Relaxed surfaces of In3Ti8O4Te8 (P4/mmm)

Miller indices refer to the conventional cell with roughly a = 8.2 Å, c = 8.3 Å. A slab's termination, or an adsorbate's site, needn't be the most stable one. Unless it was free, the lattice is the bulk crystal's, which may come from another functional.

A (211) slab (12 In, 16 O, 32 Te and 32 Ti atoms, net moment 1 μB), relaxed in r2SCAN with the first 25 atoms held:
92
Lattice="11.6461 0 0 -0.1387 14.2223 0 0 0 28.0661" pbc="T T F"
Ti 10.209 3.474 12.3
Ti 4.313 10.582 12.303
O 8.77 2.303 13.167
Te 8.777 5.812 13.171
Ti 0.002 5.86 13.166
Te 2.871 5.906 13.163
O 2.877 9.414 13.167
In 8.701 9.414 13.167
Te 2.884 12.922 13.171
Ti 5.752 12.968 13.169
Te 8.624 13.016 13.164
Ti 7.331 1.132 14.035
Ti 1.442 8.246 14.031
Te -0.005 3.495 14.796
Ti 8.77 3.478 14.843
O 0.001 7.03 14.839
In 5.824 7.03 14.839
Ti 2.877 10.582 14.834
Te 5.748 10.605 14.796
In -0.069 14.141 14.839
O 5.754 14.141 14.839
Te 5.9 3.455 14.881
Te 0.007 10.565 14.882
Ti 10.205 5.814 15.646
Ti 4.317 12.928 15.642
Te 4.812 6.234 7.04
Ti 6.939 10.46 7.382
Te 11.017 12.95 7.704
Te 5.985 12.971 7.987
In 5.584 3.399 8.104
Te 0 5.911 8.085
O 5.56 9.494 8.131
O 11.436 2.26 8.45
In 0.071 9.094 8.421
Ti 2.621 5.762 8.457
Ti 8.559 12.456 8.785
Ti 4.391 8.223 8.983
Ti 10.382 0.935 9.088
Te 8.704 9.816 9.35
Ti 0.05 3.584 9.693
Te 8.769 3.42 9.819
O 2.835 7.113 9.792
Te 2.937 10.59 9.796
Ti 5.933 10.664 9.8
Te 2.936 3.567 9.88
O 8.656 14.115 9.91
In 3.192 13.91 9.964
Ti 1.388 5.942 10.771
In 11.473 12.035 10.808
Ti 7.097 13.14 10.804
Te 5.743 8.249 11.408
Te 0.036 1.14 11.532
Ti 8.784 1.155 11.502
O -0.007 4.691 11.481
Ti 2.875 8.264 11.515
O 5.784 11.814 11.479
Te 5.867 1.185 11.564
Te -0.005 8.265 11.564
In 6.056 4.585 11.651
Te 8.73 8.147 16.425
Te 3.009 1.071 16.508
Ti 5.876 1.066 16.506
Te 8.762 1.089 16.502
O 8.794 4.625 16.53
Ti -0.046 8.205 16.486
Te 2.82 8.274 16.528
O 2.858 11.762 16.499
Ti 7.353 3.442 17.276
Ti 1.427 10.588 17.336
In 2.863 4.42 17.569
Te 5.824 5.864 18.036
In 11.171 2.67 18.093
Ti 2.904 12.943 18.122
O 5.911 2.269 18.189
Ti 8.654 5.793 18.224
Te 11.542 5.976 18.239
O 11.532 9.432 18.17
Te 5.728 13 18.198
Te -0.084 12.985 18.339
Ti 4.36 1.121 18.923
Ti 9.96 8.272 18.896
Ti 6.074 3.639 19.493
O 8.706 7.038 19.655
Ti -0.061 10.6 19.664
In 8.524 13.243 19.848
O 2.964 14.112 19.798
Te 8.701 3.492 19.95
Te 2.66 10.592 20.059
Ti 1.633 13.057 20.459
Te 3.675 3.243 20.582
In 7.002 7.758 20.848
Te 9.167 10.275 20.777

A (211) slab (12 In, 16 O, 32 Te and 32 Ti atoms, net moment 0.2 μB), relaxed in r2SCAN with the first 34 atoms held:
92
Lattice="11.6461 0 0 -0.1387 14.2223 0 0 0 27.3084" pbc="T T F"
Ti 10.205 5.814 11.542
Ti 4.317 12.928 11.539
Te 3.024 1.044 12.41
Ti 5.895 1.092 12.405
Te 8.764 1.138 12.403
In 2.947 4.646 12.407
O 8.77 4.646 12.407
Ti -0.001 8.2 12.408
Te 2.871 8.248 12.403
Te 8.776 8.155 12.41
O 2.878 11.757 12.407
Ti 7.335 3.478 13.271
Ti 1.439 10.587 13.274
Te -0.006 5.837 14.035
Te 5.749 12.949 14.035
In 0.07 2.262 14.078
O 5.893 2.262 14.078
Te 5.9 5.798 14.121
Ti 8.77 5.814 14.073
O 0.001 9.373 14.078
In 5.824 9.373 14.078
Te 0.008 12.91 14.12
Ti 2.878 12.933 14.082
Ti 4.452 1.046 14.885
Ti 10.21 8.16 14.882
Te 8.763 3.481 15.745
O 8.77 6.99 15.749
Ti 0.003 10.547 15.747
Te 2.872 10.592 15.745
O 2.878 14.101 15.749
In 8.701 14.101 15.749
Te 3.023 3.387 15.753
Ti 5.892 3.433 15.75
Te 8.778 10.499 15.753
Te 10.655 1.425 6.258
Te 4.968 8.444 6.54
Te 0.01 8.277 7.346
In 11.303 12.821 7.347
Te 5.871 1.27 7.374
O 5.575 11.827 7.622
Ti 8.486 0.986 7.716
O 11.591 4.595 7.663
Ti 2.629 8.062 7.738
In 5.797 4.444 7.814
Ti 10.429 3.36 8.233
Ti 4.458 10.559 8.222
Ti 0.13 5.941 8.911
Ti 5.801 13.122 8.914
Te 8.852 5.707 8.97
O 8.777 2.293 9.07
O 2.857 9.419 9.06
Te 2.88 12.899 9.05
Te 8.661 13.004 9.128
Te 2.929 5.862 9.178
In 9.144 9.237 9.227
In 5.875 7.488 9.611
Ti 7.273 1.188 10.019
Ti 1.397 8.285 10.02
Te 0.012 3.467 10.747
O -0.026 7.038 10.705
Te 5.764 10.636 10.699
O 5.736 14.16 10.719
Te 5.881 3.502 10.829
Ti 8.78 3.489 10.758
Te -0.018 10.601 10.796
Ti 2.868 10.604 10.752
In 0.122 14.046 10.885
Ti 7.417 5.731 16.475
Ti 1.483 12.925 16.58
Ti 3.1 1.077 17.374
O 5.853 4.723 17.355
Ti 8.527 8.123 17.437
Te -0.075 8.195 17.396
Te 5.907 1.183 17.455
O -0.017 11.737 17.466
Te 0.11 1.107 17.607
In 0.859 5.082 17.737
Te 5.786 9.101 18.039
Ti 4.408 3.572 18.138
In 7.202 12.171 18.167
Ti 10.132 10.542 18.262
Ti 5.921 6.401 18.443
Ti 0.067 12.956 18.927
O 3.137 2.325 19.019
In 2.692 8.928 18.994
O 8.962 9.237 19.087
Te 8.475 5.811 19.274
Te 2.789 12.981 19.283
Te 3.419 5.854 19.535
Ti 1.853 1.219 19.707
Ti 7.611 8.313 19.905
Te 9.655 12.287 20.397

A (221) slab (12 In, 16 O, 32 Te and 32 Ti atoms, net moment 0.7 μB), relaxed in r2SCAN with the first 38 atoms held:
92
Lattice="11.5615 0 0 5.7654 17.5476 0 0 0 24.9684" pbc="T T F"
In 2.913 1.055 10.796
In 8.694 1.055 10.796
Ti 4.353 5.442 10.794
Ti 10.14 5.443 10.793
Ti 12.996 5.434 10.818
Ti 7.271 5.451 10.77
In 11.577 9.829 10.796
Ti 7.239 14.215 10.798
Ti 10.157 14.223 10.775
Ti 13.014 14.214 10.8
Ti 15.882 14.206 10.823
Te 5.82 3.071 11.481
Te 11.568 3.059 11.514
Te 8.704 11.844 11.482
Te 14.45 11.833 11.513
O 2.913 4.966 12.161
O 8.694 4.966 12.161
O 5.796 13.74 12.161
O 11.577 13.74 12.161
Te 5.82 6.872 12.808
Te 11.568 6.861 12.84
Te 8.704 15.646 12.808
Te 14.45 15.635 12.84
In 5.811 0.103 13.525
Ti 4.392 4.497 13.503
Ti 7.248 4.489 13.529
Ti 13.035 4.489 13.527
In 8.694 8.877 13.525
In 14.475 8.877 13.525
Ti 7.271 13.273 13.499
Ti 10.14 13.265 13.522
Ti 12.996 13.256 13.547
Ti 15.915 13.264 13.523
Ti 10.117 4.481 13.551
Te 2.938 2.118 14.211
Te 8.685 2.107 14.242
Te 5.82 10.893 14.21
Te 11.568 10.881 14.243
Te 5.803 6.728 5.942
Te 11.526 6.729 5.938
In 2.911 8.161 5.956
Te 14.419 15.547 5.976
Te 8.608 15.582 5.984
In 5.731 17.047 5.958
In 8.679 8.378 6.095
Ti 7.244 6.195 8.138
Ti 10.088 6.205 8.14
Ti 4.257 6.317 8.143
Ti 13.077 6.321 8.134
Ti 10.088 15.013 8.11
Ti 12.968 14.992 8.124
Ti 7.163 15.1 8.182
Ti 15.908 15.106 8.161
Te 11.544 12.733 8.628
Te 5.763 12.825 8.627
Te 8.689 3.93 8.659
Te 2.881 4.01 8.678
O 5.786 5.906 9.401
O 11.564 5.927 9.398
O 8.667 14.699 9.407
O 14.434 14.699 9.404
Te 11.557 16.644 9.782
Te 8.674 7.842 9.853
Te 2.891 7.85 9.992
Te 5.759 16.641 9.977
O 11.592 4.028 14.898
O 5.812 4.056 14.893
O 8.68 12.84 14.904
O 14.48 12.817 14.888
Te 2.918 5.96 15.495
Te 8.68 5.98 15.488
Te 5.799 14.743 15.498
Te 11.57 14.75 15.492
Ti 7.237 3.323 16.193
Ti 1.525 3.456 16.21
Ti 4.369 3.467 16.188
Ti 10.148 3.543 16.248
Ti 4.356 12.121 16.211
Ti 10.11 12.088 16.187
Ti 7.203 12.287 16.203
Ti 13.024 12.269 16.216
In 8.167 17.087 16.278
In 15.007 17.144 16.351
In 5.789 8.387 16.454
Te 5.796 1.125 16.75
Te 14.501 9.936 16.831
Te 8.634 9.968 16.865
O 2.951 3.41 17.346
O 8.637 3.382 17.318
O 11.526 12.151 17.296
Te 11.649 1.426 17.357
O 5.76 12.142 17.351

A (110) slab (6 In, 8 O, 16 Te and 16 Ti atoms, net moment 0.1 μB), relaxed in r2SCAN with the first 19 atoms held:
46
Lattice="8.2841 0 0 0 11.5615 0 0 0 26.2861" pbc="T T F"
O 0 2.867 11.683
In 4.142 2.867 11.683
Te 2.013 5.742 11.666
Te 6.271 5.742 11.666
O 0 8.648 11.683
In 4.142 8.648 11.683
Te 2.013 11.555 11.7
Te 6.271 11.555 11.7
Ti 0 4.313 13.132
Ti 0 7.17 13.105
Ti 0 10.088 13.13
Ti 0 1.444 13.156
Te 2.013 2.877 14.59
Te 6.271 2.877 14.59
O 0 5.75 14.573
In 4.142 5.75 14.573
Te 2.013 8.623 14.557
Te 6.271 8.623 14.557
O 0 11.531 14.573
Ti 0 4.165 7.861
Ti 0 9.912 7.931
Te 2.088 2.852 8.78
Te 6.196 2.852 8.78
O 0 5.708 8.82
Te 2.141 8.644 8.772
Te 6.144 8.644 8.772
O 0 11.489 8.842
In 4.142 11.331 9.02
Ti 0 1.44 10.148
Ti 0 7.243 10.132
Ti 0 4.325 10.325
Ti 0 10.136 10.36
Ti 0 1.421 15.935
Ti 0 7.219 15.91
Ti 0 4.367 16.116
Ti 0 10.088 16.091
In 4.142 8.588 17.134
In 4.142 2.459 17.155
O 0 2.842 17.436
O 0 8.61 17.412
Te 2.142 5.765 17.484
Te 6.142 5.765 17.484
Te 2.066 11.548 17.55
Te 6.218 11.548 17.55
Ti 0 7.042 18.337
Ti 0 1.355 18.46

A (310) slab (15 In, 20 O, 40 Te and 40 Ti atoms, net moment 0.5 μB), relaxed in r2SCAN with the first 39 atoms held:
115
Lattice="8.2841 0 0 0 25.8792 0 0 0 27.6114" pbc="T T F"
Ti 0 5.822 11.925
Ti 0 12.274 11.893
Ti 0 18.735 11.855
Ti 0 25.218 11.897
O 0 3.864 12.537
In 4.142 3.864 12.537
Te 2.013 10.326 12.515
Te 6.271 10.326 12.515
O 0 16.804 12.537
In 4.142 16.804 12.537
Te 2.013 23.281 12.559
Te 6.271 23.281 12.559
Ti 0 1.906 13.149
Ti 0 8.39 13.177
Ti 0 14.873 13.219
Ti 0 21.334 13.181
O 0 12.92 13.828
Te 2.013 19.383 13.806
Te 6.271 19.383 13.806
O 0 25.86 13.828
In 4.142 25.86 13.828
Te 2.013 6.457 13.851
Te 6.271 6.457 13.851
Ti 0 10.967 14.437
Ti 0 4.506 14.475
Ti 0 17.45 14.479
Ti 0 23.934 14.507
Te 2.013 2.558 15.097
Te 6.271 2.558 15.097
O 0 9.036 15.119
In 4.142 9.036 15.119
Te 2.013 15.514 15.142
Te 6.271 15.514 15.142
O 0 21.976 15.119
In 4.142 21.976 15.119
Ti 0 20.018 15.731
Ti 0 0.622 15.76
Ti 0 7.105 15.801
Ti 0 13.566 15.764
Te 7.436 25.612 6.757
Te 2.026 12.903 7.404
Te 6.245 12.888 7.393
O 0.04 6.072 7.606
O 8.219 19.131 7.707
In 4.067 19.503 7.934
In 4.128 6.766 7.993
Ti 8.281 11.212 8.153
Ti 0.033 4.368 8.269
Ti 8.213 23.591 8.279
Te 1.809 9.069 8.369
Te 6.485 9.053 8.366
Ti 8.243 17.408 8.439
In 4.15 15.014 8.583
Te 2.034 22.035 8.62
In 4.835 25.06 8.561
O 0.058 2.496 8.734
O 8.254 15.532 8.73
Te 6.132 22.047 8.808
In 4.136 11.505 9.121
Ti 0.014 7.06 9.173
Ti 8.256 20.196 9.175
Ti 8.227 0.661 9.269
Ti 8.272 13.669 9.264
O 0.026 24.55 9.929
Te 2.048 5.081 10.038
Te 6.261 5.076 10.002
O 8.279 11.672 9.978
Te 2.064 18.096 10.028
Te 6.176 18.101 10.072
In 4.152 8.807 10.611
Ti -0.001 9.651 10.568
Ti 8.281 3.14 10.691
Ti 8.268 16.014 10.708
Ti 0.003 22.623 10.735
Te 2.01 1.206 11.194
Te 6.247 1.2 11.18
O 0.003 7.725 11.191
O 0.004 20.683 11.241
Te 2.021 14.196 11.264
Te 6.246 14.186 11.278
O 8.283 5.123 16.389
Te 2.03 11.637 16.426
O 8.262 18.078 16.391
Te 6.302 11.646 16.46
Te 2.019 24.588 16.471
Te 6.259 24.591 16.466
In 4.141 18.25 16.557
Ti 0.001 3.188 16.962
Ti 0.009 9.709 17.005
Ti 0.029 16.136 16.993
Ti 8.277 22.64 17.018
In 4.243 14.693 17.575
O 8.282 1.265 17.703
In 4.133 1.855 17.655
O 0.004 14.212 17.735
Te 6.287 7.64 17.867
Te 1.957 7.654 17.919
Te 1.947 20.617 17.885
Te 6.33 20.601 17.897
Ti 0.007 18.551 18.248
Ti 8.272 5.565 18.294
Ti 8.279 25.177 18.289
Ti 0.073 12.256 18.363
O 8.247 10.392 18.955
Te 2.107 16.889 19.001
O 8.277 23.392 18.983
Te 2.044 3.844 19.108
Te 6.224 3.84 19.103
Te 6.307 16.782 19.162
Ti 8.277 2.182 19.392
Ti 8.233 8.627 19.379
In 3.304 12.152 19.355
Ti 0.133 15.148 19.397
Ti 8.283 21.605 19.501
Te 0.731 13.085 20.939
